Relaxed structures: amorphous Ti63Nb30Ta7 oxide

A learned potential made each cell by melting and quenching, and DFT then relaxed it at 0 K.

A cell of the glass, with its volume free (Nb10O70Ta2Ti20), relaxed in r2SCAN+rVV10:
102
Lattice="10.6679 0 0 0 10.6679 0 0 0 10.6679" pbc="T T T"
O 5.924 6.659 0.026
O 4.317 8.759 0.15
Ti 3.873 1.164 0.341
O 6.981 9.079 0.287
O 3.445 2.917 0.54
Ti 7.732 3.677 0.501
O 2.86 6.601 0.455
Ti 10.335 9.688 0.543
O 5.647 0.544 0.601
O 10.496 5.307 0.592
O 0.061 0.893 0.663
Nb 7.847 7.184 0.722
O 1.21 8.658 0.985
O 7.912 5.414 1.217
O 2.931 0 1.278
O 9.384 8.122 1.326
O 9.304 3.224 1.436
O 6.441 3.04 1.504
O 8.127 0.889 1.632
Nb 5.587 9.008 1.781
O 1.978 4.818 1.908
Ti 9.923 1.439 2.135
Ti 3.553 3.593 2.231
O 6.79 7.716 2.321
Ti 6.572 1.403 2.449
Ta 10.602 4.598 2.411
Ti 2.458 6.76 2.388
O 4.558 5.062 2.475
O 10.268 10.096 2.503
O 4.56 1.85 2.67
O 0.606 2.794 2.707
O 0.51 6.544 2.731
O 4.126 8.014 2.67
O 5.952 10.331 3
Nb 10.594 8.401 3.326
O 1.843 8.317 3.426
O 9.184 4.832 3.646
O 2.794 2.94 3.876
O 7.383 1.871 4.14
O 3.1 6.277 4.12
O 10.19 1.383 4.202
Ti 3.777 1.338 4.309
Ti 4.984 5.492 4.283
O 9.082 7.466 4.295
O 3.354 10.26 4.251
O 5.491 3.82 4.533
O 0.99 4.598 4.501
O 6.64 6.164 4.541
Ti 3.505 8.5 4.511
Ti 0.981 2.638 4.675
O 8.33 10.024 4.679
Ti 8.279 5.654 5.024
O 0.127 9.04 5.077
Ti 8.787 0.914 5.314
O 5.096 8.308 5.373
O 4.996 1.502 5.627
Ti 6.419 2.652 5.587
O 2.238 1.462 5.716
Ti 2.015 5.603 5.669
Nb 9.038 8.619 5.96
O 7.934 4.174 6.15
O 4.067 5.312 6.085
O 2.612 7.769 6.129
O 10.631 2.907 6.167
O 8.682 6.674 6.612
O 7.652 1.746 6.726
O 0.701 6.389 6.658
O 7.387 8.918 6.765
O 9.559 10.636 6.792
O 2.125 4.145 6.939
Ti 5.603 8.937 7.038
O 4.098 10.109 7.057
O 1.411 10.003 7.315
Nb 2.868 0.717 7.424
O 5.915 3.557 7.409
Nb 4.118 4.142 7.616
Nb 1.47 8.081 7.592
O 10.124 8.37 7.687
O 3.662 2.362 8.041
Nb 0.513 3.31 7.975
Ta 7.995 3.33 8.033
O 9.66 4.574 8.132
O 5.28 7.561 8.155
O 1.146 1.526 8.333
Ti 9.628 6.545 8.259
Ti 10.393 0.22 8.396
O 9.566 2.161 8.491
O 6.238 10.336 8.502
O 2.792 8.187 8.947
O 3.923 5.263 9.061
O 0.718 6.682 9.115
O 7.448 4.443 9.433
O 3.198 0.302 9.495
O 1.444 4.007 9.485
O 8.521 7.036 9.544
O 0.759 9.791 9.627
O 7.402 2.048 9.689
O 9.035 10.296 9.7
Nb 4.449 7.059 9.778
Nb 7.136 0.161 9.94
Ti 1.391 5.531 10.443
Ti 2.484 9.44 10.555

A cell of the glass, with its volume free (Nb9O70Ta3Ti20), relaxed in r2SCAN+rVV10:
102
Lattice="10.728 0 0 0 10.728 0 0 0 10.728" pbc="T T T"
Nb 8.852 9.624 0.112
O 8.317 2.322 0.296
O 2.338 9.832 0.343
O 8.132 5.521 0.607
O 10.281 4.024 0.711
Ti 6.745 1.623 0.759
O 8.845 7.861 0.931
O 7.294 10.451 0.937
O 4.49 6.686 1.005
Ti 5.366 4.959 1.194
O 10.096 10.376 1.16
O 1.884 7.031 1.26
Ti 8.626 3.817 1.388
Ti 2.313 3.016 1.635
O 6.567 3.411 1.629
O 0.83 1.829 1.704
O 3.343 1.363 2.025
Nb 2.72 10.331 2.048
O 4.181 3.85 2.053
O 10.245 6.353 2.352
Ti 8.18 6.765 2.414
O 6.035 1.105 2.524
O 6.269 5.999 2.474
O 4.068 9.069 2.472
O 6.837 8.388 2.641
O 1.576 4.332 2.672
Ta 10.405 0.808 2.772
Nb 1.226 6.182 2.806
O 9.179 2.505 2.9
O 8.351 4.862 3
O 1.087 10.149 2.981
Ti 7.007 10.153 2.987
Nb 4.852 7.339 3.103
Ti 5.453 2.719 3.223
O 3.395 6.335 3.368
O 8.684 10.628 3.375
O 8.69 7.24 4.085
O 6.797 3.116 4.348
Ti 8.585 3.601 4.29
O 0.429 1.546 4.415
O 1.134 7.348 4.43
O 4.186 2.598 4.533
O 5.813 10.199 4.512
O 10.171 4.822 4.793
O 5.737 6.852 4.78
O 2.863 10.518 4.843
O 3.776 8.277 5.074
O 1.868 3.907 5.55
Ti 9.141 6.474 5.633
Ti 1.399 0.729 5.658
Nb 1.912 8.435 5.745
O 0.528 9.852 5.831
Nb 4.557 10.189 5.838
Ti 3.54 3.352 6.029
O 7.834 5.22 5.979
O 9.111 3.021 6.087
Ti 4.645 6.854 6.191
O 4.388 4.98 6.335
Nb 0.187 3.951 6.398
O 2.83 1.64 6.627
O 8.828 7.959 6.67
O 2.676 6.843 6.79
O 5.437 8.728 6.842
O 5.254 0.875 6.871
O 10.552 5.795 6.948
O 9.241 0.097 7.006
O 0.585 1.969 7.031
O 0.655 7.984 7.234
O 2.931 9.588 7.266
Nb 7.906 4.071 7.544
Ti 9.902 9.176 7.489
O 6.116 3.683 7.815
O 5.37 6.595 7.993
O 7.829 2.016 8.103
O 3.656 3.339 8.126
O 1.365 4.356 8.12
Nb 9.751 1.414 8.28
Ta 1.329 6.418 8.271
Ti 6.195 1.237 8.399
Ti 2.235 2.157 8.412
O 9.717 3.535 8.383
Ti 4.703 4.839 8.505
O 0.606 10.419 8.495
O 8.102 5.522 8.667
Ta 5.802 8.431 8.764
O 6.537 10.221 8.773
Ti 2.212 9.854 9.013
O 3.04 0.806 9.189
O 3.052 5.923 9.349
O 9.479 8.486 9.262
O 1.727 7.97 9.411
O 0.555 2.072 9.49
O 9.061 0.331 9.612
O 10.644 5.949 9.635
O 4.247 8.623 9.741
O 7.129 7.684 9.79
Ti 0.399 3.924 9.892
Ti 8.801 6.646 9.993
O 5.656 1.719 10.079
O 5.399 4.708 10.126
Ti 3.097 7.292 10.639
O 2.13 3.599 10.665

A cell of the glass, with its volume free (Nb10O70Ta2Ti20), relaxed in r2SCAN+rVV10:
102
Lattice="10.6649 0 0 0 10.6649 0 0 0 10.6649" pbc="T T T"
O 5.403 3.971 0.062
Nb 9.191 3.679 0.19
O 8.335 8.453 0.198
O 0.526 5.917 0.311
O 0.6 10.325 0.391
O 0.465 3.408 0.661
O 5.395 6.602 0.689
Nb 9.433 6.892 0.884
Ti 7.59 9.857 1.108
O 8.204 2.715 1.318
O 3.177 5.172 1.444
O 5.761 9.709 1.359
O 8.914 0.427 1.699
Nb 1.416 4.858 1.71
O 9.59 4.987 1.92
O 10.489 7.915 1.927
Ti 0.181 0.365 2.051
O 1.57 1.498 2.065
Ti 4.72 5.968 2.334
O 7.982 6.829 2.303
O 2.941 8.364 2.401
Ti 4.517 9.437 2.649
O 6.177 4.967 2.834
Ti 8.21 1.704 3.042
O 5.397 7.64 3.014
O 7.934 9.302 2.996
O 6.411 1.526 3.144
O 4.117 3.062 3.103
O 1.175 6.152 3.051
O 3.616 0.279 3.152
O 1.424 3.63 3.295
O 0.78 9.881 3.287
Ti 8.332 5.306 3.352
Nb 1.344 8.069 3.362
Nb 2.741 1.888 3.498
Ti 5.903 3.257 3.645
O 10.031 1.538 3.697
O 7.964 3.46 3.715
O 3.832 5.993 4.037
Nb 6.965 8.139 3.966
O 5.578 9.706 4.219
O 9.787 5.391 4.553
Ti 0.64 4.4 4.788
O 7.877 6.637 4.777
O 10.601 7.896 4.979
O 7.967 0.861 5.111
O 2.352 8.087 5.058
O 2.202 1.898 5.309
O 5.75 3.578 5.36
Ti 9.775 1.278 5.545
O 1.792 5.365 5.604
Nb 6.219 0.091 5.809
O 4.703 1.104 5.752
Nb 3.422 6.466 5.799
O 7.146 8.856 5.829
O 5.563 6.539 5.906
O 10.413 3.2 5.955
O 0.061 10.542 6.001
Ti 9.333 6.877 6.054
Ti 0.902 8.895 6.388
O 2.582 10.003 6.66
Ti 2.999 1.001 6.841
O 7.738 4.525 6.78
O 3.82 4.901 6.838
Nb 5.675 4.63 6.99
O 10.201 5.61 7.136
O 9.897 8.34 7.186
O 5.274 9.677 7.15
O 9.122 1.838 7.292
Ti 6.028 7.847 7.266
O 1.599 7.228 7.375
O 4.048 7.609 7.396
Ta 9.242 3.809 7.491
O 7.927 7.127 7.452
O 6.85 0.759 7.763
O 5.467 3.328 8.23
O 4.157 1.132 8.315
O 1.458 1.506 8.31
O 5.902 6.035 8.489
O 1.23 9.399 8.531
Ti 2.845 8.371 8.641
O 1.92 4.541 8.701
Ti 8.669 8.35 8.675
Nb 0.891 6.085 8.837
O 6.761 8.798 8.841
O 9.334 10.217 8.799
Ti 8.294 1.225 8.915
O 10.27 4.29 9.108
Ta 5.534 10.493 9.104
O 8.093 3.124 9.159
Ti 0.368 0.113 9.343
Ti 1.239 2.949 9.501
O 9.865 7.15 9.505
O 4.12 9.321 9.565
O 2.311 7.077 9.735
Ti 4.524 2.624 9.779
O 10.072 1.81 9.862
O 7.299 0.254 10.208
Ti 6.202 5.491 10.241
O 2.786 2.728 10.357
O 5.142 1.163 10.515
O 8.092 5.348 10.583

A cell of the glass, with its volume free (Nb10O70Ta2Ti20), relaxed in r2SCAN+rVV10:
102
Lattice="10.8548 0 0 0 10.8548 0 0 0 10.8548" pbc="T T T"
O 7.789 4.109 0.118
O 4.103 8.992 0.147
Ta 10.789 10.459 0.106
O 6.461 1.887 0.18
O 5.774 5.602 0.426
O 8.3 6.967 0.548
O 0.582 1.42 0.639
Ti 10.022 2.466 0.666
Ti 1.773 6.568 0.841
O 3.494 0.998 0.851
Nb 6.087 3.622 1.009
O 10.767 6.86 1.338
Ti 7.497 0.884 1.499
O 10.217 4.076 1.453
O 6.082 8.035 1.625
Ti 4.178 7.933 1.653
O 2.178 8.043 1.839
O 10.813 9.644 1.781
O 6.048 10.725 1.789
O 1.695 5.067 1.925
Nb 7.275 6.573 1.996
O 4.384 3.542 2.081
O 9.252 1.683 2.243
O 6.882 2.437 2.481
Nb 3.544 1.684 2.617
O 6.668 4.819 2.593
O 4.011 6.243 2.574
Ti 10.563 5.33 2.705
O 8.923 6.113 3.01
O 8.136 10.475 2.963
Ti 3.125 4.74 3.058
O 4.402 9.108 3.068
O 2.239 2.798 3.156
Ti 6.458 9.488 3.164
Nb 0.557 8.647 3.336
O 2.652 0.262 3.584
O 7.222 7.732 3.678
O 0.876 6.662 3.795
Nb 9.418 0.839 4.008
O 4.848 1.651 4.03
Ti 7.186 3.6 4.053
O 9.816 8.297 4.058
O 0.17 10.64 4.081
O 10.653 4.486 4.351
O 8.674 2.715 4.565
O 1.961 8.887 4.644
Ti 3.715 9.364 4.769
O 6.025 9.998 4.849
O 0.114 2.015 4.921
O 2.707 4.897 4.861
O 7.691 5.147 4.944
Nb 1.642 0.927 5.149
Ti 8.476 7.128 5.055
O 8.398 0.34 5.425
O 6.085 3.275 5.507
Nb 0.834 5.771 5.535
O 4.225 7.886 5.639
O 3.649 0.048 5.872
O 2.828 2.44 5.927
Ta 4.699 1.685 5.952
Ti 9.958 3.326 6.039
O 10.058 6.548 5.969
O 8.285 8.624 6.079
O 6.917 6.683 6.515
Ti 6.718 4.836 6.627
O 4.786 5.279 6.586
Nb 7.251 10.074 6.636
O 1.118 10.84 6.607
O 0.601 4.138 6.674
Ti 3.246 4.378 6.884
O 2.095 6.205 6.964
Ti 5.267 7.395 7.006
O 5.997 0.894 7.088
O 9.774 1.931 7.173
O 8.497 4.186 7.153
O 5.926 9.003 7.468
O 4.553 2.84 7.616
O 8.206 10.625 8.139
O 2.179 8.521 8.213
Ti 1.568 10.27 8.348
O 6.541 4.95 8.621
O 4.479 6.965 8.629
O 2.944 0.409 8.691
Ti 9.214 1.197 8.694
O 7.498 2.312 8.741
O 3.13 4.818 8.666
Ti 2.465 6.823 8.738
O 10.795 0.237 8.997
Nb 5.7 1.936 9.032
Nb 8.413 4.316 9.176
O 9.361 5.874 9.247
O 5.249 0.272 9.583
O 9.783 2.965 9.654
Ti 4.806 5.39 9.737
O 0.981 6.718 9.923
O 4.937 3.499 10.147
O 9.926 8.867 10.158
O 1.691 9.972 10.42
Ti 3.605 10.591 10.408
Ti 9.951 7.145 10.515
O 3.346 6.372 10.711
O 8.975 0.705 10.852

A cell of the glass, with its volume free (Nb9O70Ta3Ti20), relaxed in r2SCAN+rVV10:
102
Lattice="10.5902 0 0 0 10.5902 0 0 0 10.5902" pbc="T T T"
O 7.188 1.786 0.097
Ti 3.557 6.692 0.057
O 9.754 7.505 0.212
O 10.53 1.093 0.419
O 1.988 7.729 0.39
O 3.205 5.025 0.54
O 8.126 9.534 0.564
Nb 10.54 2.929 0.741
O 6.395 5.123 0.758
Ti 6.313 3.171 0.915
Nb 3.603 1.163 1.131
O 0.767 4.689 1.407
O 4.652 7.336 1.38
O 4.537 2.98 1.538
O 2.15 2.422 1.618
O 0.368 9.628 1.645
Ti 6.352 6.725 1.673
Ta 9.229 8.8 1.884
O 2.88 10.042 2.004
Ti 1.685 8.549 2.085
O 7.353 3.278 2.336
Ta 2.975 4.15 2.29
O 4.928 0.501 2.391
O 10.033 2.612 2.643
O 0.131 7.409 2.605
O 7.963 7.404 2.575
O 2.463 6.169 2.871
Ti 0.45 5.579 2.964
O 8.79 9.965 3.25
O 9.244 5.144 3.405
O 6.238 5.98 3.401
O 1.579 3.988 3.643
O 4.347 4.39 3.597
Ti 8.505 3.212 3.799
Nb 3.946 10.14 3.817
O 2.889 1.631 3.882
O 2.455 8.607 3.862
Ti 0.866 2.185 4.042
O 0.254 0.496 4.355
Ta 8.047 6.386 4.394
O 7.555 1.822 4.511
O 5.063 8.897 4.45
Ti 2.509 6.921 4.683
O 0.841 6.173 4.84
O 9.104 7.952 4.834
O 7.319 4.407 4.939
O 5.089 0.888 5.037
Nb 5.461 4.965 5.044
Ti 9.388 10.138 5.035
O 9.984 2.945 5.091
Ti 3.369 1.896 5.634
O 3.753 5.916 5.631
O 6.564 6.84 5.597
O 7.381 9.776 5.621
O 2.916 10.48 5.639
O 4.759 3.296 5.85
Nb 6.733 0.926 5.936
O 1.633 2.381 5.873
O 9.185 5.842 6.037
Ti 10.503 7.366 6.034
O 10.571 9.268 6.218
O 9.047 0.902 6.317
O 1.903 7.769 6.321
Ti 6.098 8.485 6.467
Ti 1.78 9.702 6.801
Ti 10.382 2.182 6.851
O 4.545 7.823 7.082
O 5.586 5.149 7.24
O 5.523 10.22 7.318
O 0.636 4.076 7.39
O 6.616 2.111 7.498
O 1.101 0.724 7.559
O 3.919 1.716 7.62
O 8.831 3.399 7.568
Ti 3.854 6.267 7.614
Ti 9.556 5.098 7.737
Ti 5.054 3.417 7.841
O 10.299 7.109 7.813
O 7.149 8.122 7.976
O 3.431 4.277 8.164
O 2.933 9.462 8.212
Nb 4.21 0.142 8.707
O 9.841 1.564 8.686
O 8.137 5.65 8.735
O 7.732 0.169 8.808
O 2.372 6.46 8.842
Ti 1.635 4.414 8.861
Nb 8.03 2.093 9.022
O 0.404 9.291 9.169
O 4.823 6.491 9.279
O 6.19 3.754 9.371
O 0.139 5.406 9.442
Ti 0.754 0.473 9.463
Ti 6.575 5.718 9.476
Nb 0.477 7.406 9.609
Nb 7.065 9.166 9.564
O 1.305 2.954 9.819
O 5.28 9.503 9.892
O 2.514 0.408 10.154
O 4.681 1.417 10.164
O 9.04 3.388 10.401
O 6.965 7.326 10.534

A cell of the glass, with its volume free (Nb10O70Ta2Ti20), relaxed in r2SCAN+rVV10:
102
Lattice="10.6156 0 0 0 10.6156 0 0 0 10.6156" pbc="T T T"
O 1.196 3.451 0.034
O 9.856 1.157 0.057
O 5.917 3.407 0.183
O 3.455 9.053 0.297
O 1.72 0.539 0.635
O 7.146 0.69 0.608
O 9.895 6.117 0.6
O 3.404 4.44 0.788
O 5.098 6.327 0.773
Ti 4.883 8.133 0.968
Ti 0.427 7.337 1.152
O 7.362 4.998 1.415
O 4.881 0.592 1.46
Ti 5.543 4.745 1.491
O 0.168 9.288 1.707
O 8.391 9.688 1.744
Nb 1.691 4.139 1.923
O 1.774 6.315 2.026
Ti 8.886 5.593 2.177
Nb 0.859 0.463 2.303
O 10.563 4.36 2.3
O 2.119 2.351 2.386
O 5.976 8.86 2.366
Ti 6.726 10.614 2.386
O 4.766 3.06 2.566
Ti 3.882 1.446 2.809
O 9.997 7.133 2.833
O 4.123 7.484 2.835
O 10.222 1.726 3.008
O 7.582 7.013 3.023
Ti 9.365 8.824 3.176
O 7.606 1.49 3.312
O 5.397 5.321 3.297
O 2.396 0.138 3.35
O 2.771 4.697 3.627
O 8.465 4.576 3.721
O 5.272 0.433 3.788
Nb 2.603 6.775 3.81
Nb 5.938 7.228 3.767
O 1.77 8.371 3.891
O 10.51 10.187 4.004
O 7.97 9.9 4.119
Ti 4.428 4.009 4.276
Nb 9.052 1.064 4.398
O 3.728 2.204 4.653
O 6.207 3.148 4.959
O 9.173 8.062 5.063
Ti 1.852 9.85 5.134
O 4.071 6.854 5.247
O 6.211 8.378 5.226
Ti 5.587 1.452 5.279
Ti 7.814 4.305 5.279
O 1.175 6.363 5.278
O 6.577 5.712 5.411
O 9.016 2.588 5.595
O 3.583 9.562 5.697
O 1.32 3.437 5.917
O 1.644 0.852 6.083
O 4.07 4.221 6.12
O 9.433 5.137 6.135
Nb 10.266 6.888 6.128
Ti 7.879 9.277 6.054
O 6.899 0.499 6.153
O 9.305 10.542 6.26
Ti 2.768 2.361 6.436
O 0.828 8.995 6.402
Nb 4.531 8.227 6.632
Ti 10.389 3.444 6.753
O 4.631 1.385 6.88
Ti 5.539 5.082 6.945
O 8.28 7.954 7.307
O 7.093 4.133 7.364
O 5.985 9.17 7.537
Ti 0.246 10.515 7.52
O 5.573 6.756 7.642
O 0.141 6.911 7.907
O 3.17 7.96 7.873
Ti 6.102 0.525 7.951
O 10.403 1.807 7.959
O 2.556 2.776 8.159
O 10.531 4.213 8.363
O 2.038 10.508 8.533
O 4.927 4.374 8.714
Ti 1.758 7.093 8.71
O 7.657 10.434 8.85
O 6.495 2.071 8.873
Ta 7.182 7.679 8.919
O 2.382 5.435 8.997
O 10.161 9.88 8.969
Ti 7.015 4.026 9.264
O 4.943 0.134 9.364
O 7.294 5.872 9.374
Nb 3.317 3.899 9.57
Nb 10.305 2.805 9.678
Nb 3.049 0.056 10.002
O 8.595 3.465 9.979
O 8.563 8.251 10.098
O 5.937 8.427 10.144
O 1.313 7.826 10.237
O 3.699 2.005 10.295
Ta 8.725 10.193 10.359
Ti 5.609 1.6 10.537
